Relaxed surfaces of MgHfIr2 (Fm-3m)

Miller indices refer to the conventional cell with roughly a = 6.4 Å. A slab's termination, or an adsorbate's site, needn't be the most stable one. Unless it was free, the lattice is the bulk crystal's, which may come from another functional.

A (110) slab (7 Hf, 14 Ir and 7 Mg atoms), relaxed in r2SCAN:
28
Lattice="4.488 0 0 0 6.3471 0 0 0 28.4641" pbc="T T F"
Mg 0 0 7.149
Hf 0 3.174 7.539
Ir 2.244 1.55 7.606
Ir 2.244 4.797 7.606
Hf 2.244 0 9.705
Ir 0 1.588 9.733
Mg 2.244 3.174 9.734
Ir 0 4.759 9.733
Mg 0 0 11.982
Ir 2.244 1.586 11.997
Hf 0 3.174 11.972
Ir 2.244 4.761 11.997
Hf 2.244 0 14.232
Ir 0 1.588 14.232
Mg 2.244 3.174 14.232
Ir 0 4.759 14.232
Mg 0 0 16.482
Ir 2.244 1.586 16.468
Hf 0 3.174 16.492
Ir 2.244 4.761 16.468
Ir 0 1.588 18.732
Mg 2.244 3.174 18.73
Ir 0 4.759 18.732
Hf 2.244 0 18.759
Ir 2.244 1.55 20.858
Hf 0 3.174 20.925
Ir 2.244 4.797 20.858
Mg 0 0 21.315

A (331) slab (16 Hf, 32 Ir and 16 Mg atoms), relaxed in r2SCAN:
64
Lattice="8.9761 0 0 2.244 9.7815 0 0 0 26.6489" pbc="T T F"
Mg 0.006 0.013 7.475
Ir 4.396 8.165 8.079
Ir 9.106 8.155 8.09
Hf 2.272 6.623 8.334
Hf 6.723 6.608 8.343
Mg 6.79 3.462 8.533
Mg 2.198 3.478 8.588
Ir 4.517 5.019 8.725
Ir 8.963 5.101 8.705
Ir 8.974 2.006 9.337
Ir 4.501 2.161 9.38
Hf 2.293 0.527 9.635
Hf 6.69 0.524 9.624
Ir 6.735 8.716 10.017
Ir 2.253 8.75 10.075
Mg 4.483 7.171 10.457
Mg 8.989 7.173 10.465
Ir 2.247 5.63 10.803
Ir 6.735 5.643 10.786
Hf 4.491 4.087 11.142
Hf 8.977 4.079 11.089
Ir 2.237 2.574 11.505
Ir 6.743 2.572 11.501
Mg 4.487 1.029 11.844
Mg 8.98 1.033 11.851
Ir 4.484 9.271 12.222
Ir 8.982 9.274 12.208
Hf 2.24 7.718 12.611
Hf 6.738 7.726 12.591
Ir 4.492 6.182 12.963
Ir 8.973 6.163 12.965
Mg 2.238 4.633 13.326
Mg 6.738 4.633 13.323
Ir 4.484 3.084 13.686
Ir 8.979 3.103 13.684
Hf 6.736 1.549 14.038
Hf 2.238 1.541 14.058
Ir 6.736 9.777 14.427
Ir 11.214 9.774 14.44
Mg 4.49 8.238 14.805
Mg 8.972 8.234 14.798
Ir 2.233 6.695 15.148
Ir 6.74 6.693 15.143
Hf 4.485 5.179 15.507
Hf 8.976 5.188 15.56
Ir 6.729 3.637 15.846
Ir 2.241 3.623 15.863
Mg 4.493 2.096 16.192
Mg 8.963 2.094 16.184
Ir 6.723 0.517 16.574
Ir 2.242 0.55 16.632
Hf 2.286 8.742 17.025
Hf 6.683 8.74 17.014
Ir 4.475 7.105 17.269
Ir 8.978 7.261 17.312
Ir 4.459 4.248 17.924
Ir 8.99 4.165 17.944
Mg 2.187 5.805 18.116
Mg 6.778 5.789 18.06
Hf 6.704 2.644 18.315
Hf 2.253 2.659 18.306
Ir 4.58 1.102 18.57
Ir 8.846 1.112 18.559
Mg 8.97 9.254 19.173

A (111) slab (4 Hf, 8 Ir and 4 Mg atoms), relaxed in r2SCAN with the first 6 atoms held:
16
Lattice="4.488 0 0 -2.244 3.8868 0 0 0 28.7418" pbc="T T F"
Ir 2.244 1.296 12.081
Hf 0 0 12.997
Ir 0 2.591 13.913
Mg 2.244 1.296 14.829
Ir 0 0 15.745
Hf 0 2.591 16.661
Mg 0 0 7.445
Ir 0 2.591 8.531
Hf 2.244 1.296 9.286
Ir 0 0 10.294
Mg 0 2.591 11.162
Ir 2.244 1.296 17.58
Mg 0 0 18.466
Ir 0 2.591 19.401
Hf 2.244 1.296 20.326
Ir 0 0 21.029

A (210) slab (16 Hf, 32 Ir and 16 Mg atoms), relaxed in r2SCAN:
64
Lattice="6.3471 0 0 0 14.1925 0 0 0 26.354" pbc="T T F"
Mg 0 14.1 7.461
Hf 3.174 13.974 7.656
Ir 1.525 12.096 8.318
Ir 4.822 12.096 8.318
Ir 1.587 5.113 8.457
Ir 4.76 5.113 8.457
Mg 0 9.828 8.47
Mg 3.174 2.972 8.734
Hf 0 3.065 8.913
Hf 3.174 9.943 8.897
Ir 1.59 0.837 9.519
Ir 4.757 0.837 9.519
Ir 1.525 7.902 9.601
Ir 4.822 7.902 9.601
Hf 0 12.829 10.341
Mg 0 5.772 10.406
Hf 3.174 5.798 10.365
Mg 3.174 12.812 10.369
Ir 1.587 3.591 11.046
Ir 4.76 3.591 11.046
Ir 1.585 10.657 10.981
Ir 4.762 10.657 10.981
Mg 0 1.446 11.727
Hf 3.174 1.458 11.706
Hf 0 8.535 11.681
Mg 3.174 8.512 11.699
Ir 1.578 6.393 12.536
Ir 4.769 6.393 12.536
Ir 1.586 13.508 12.489
Ir 4.761 13.508 12.489
Hf 3.174 11.341 13.145
Hf 0 4.271 13.209
Mg 3.174 4.267 13.2
Mg 0 11.344 13.154
Ir 1.595 9.219 13.818
Ir 4.752 9.219 13.818
Ir 1.587 2.104 13.865
Ir 4.76 2.104 13.865
Hf 0 14.153 14.648
Mg 3.174 14.165 14.627
Mg 0 7.1 14.655
Hf 3.174 7.077 14.673
Ir 1.587 12.021 15.308
Ir 4.76 12.021 15.308
Ir 1.588 4.955 15.373
Ir 4.759 4.955 15.373
Mg 3.174 9.84 15.947
Mg 0 2.8 15.985
Hf 3.174 2.782 16.013
Hf 0 9.813 15.989
Ir 1.584 0.582 16.835
Ir 4.763 0.582 16.835
Ir 1.648 7.71 16.753
Ir 4.699 7.71 16.753
Hf 3.174 12.547 17.441
Hf 0 5.668 17.457
Mg 0 12.64 17.62
Mg 3.174 5.784 17.884
Ir 1.586 10.498 17.897
Ir 4.761 10.498 17.897
Ir 1.649 3.516 18.036
Ir 4.698 3.516 18.036
Hf 0 1.638 18.698
Mg 3.174 1.512 18.893
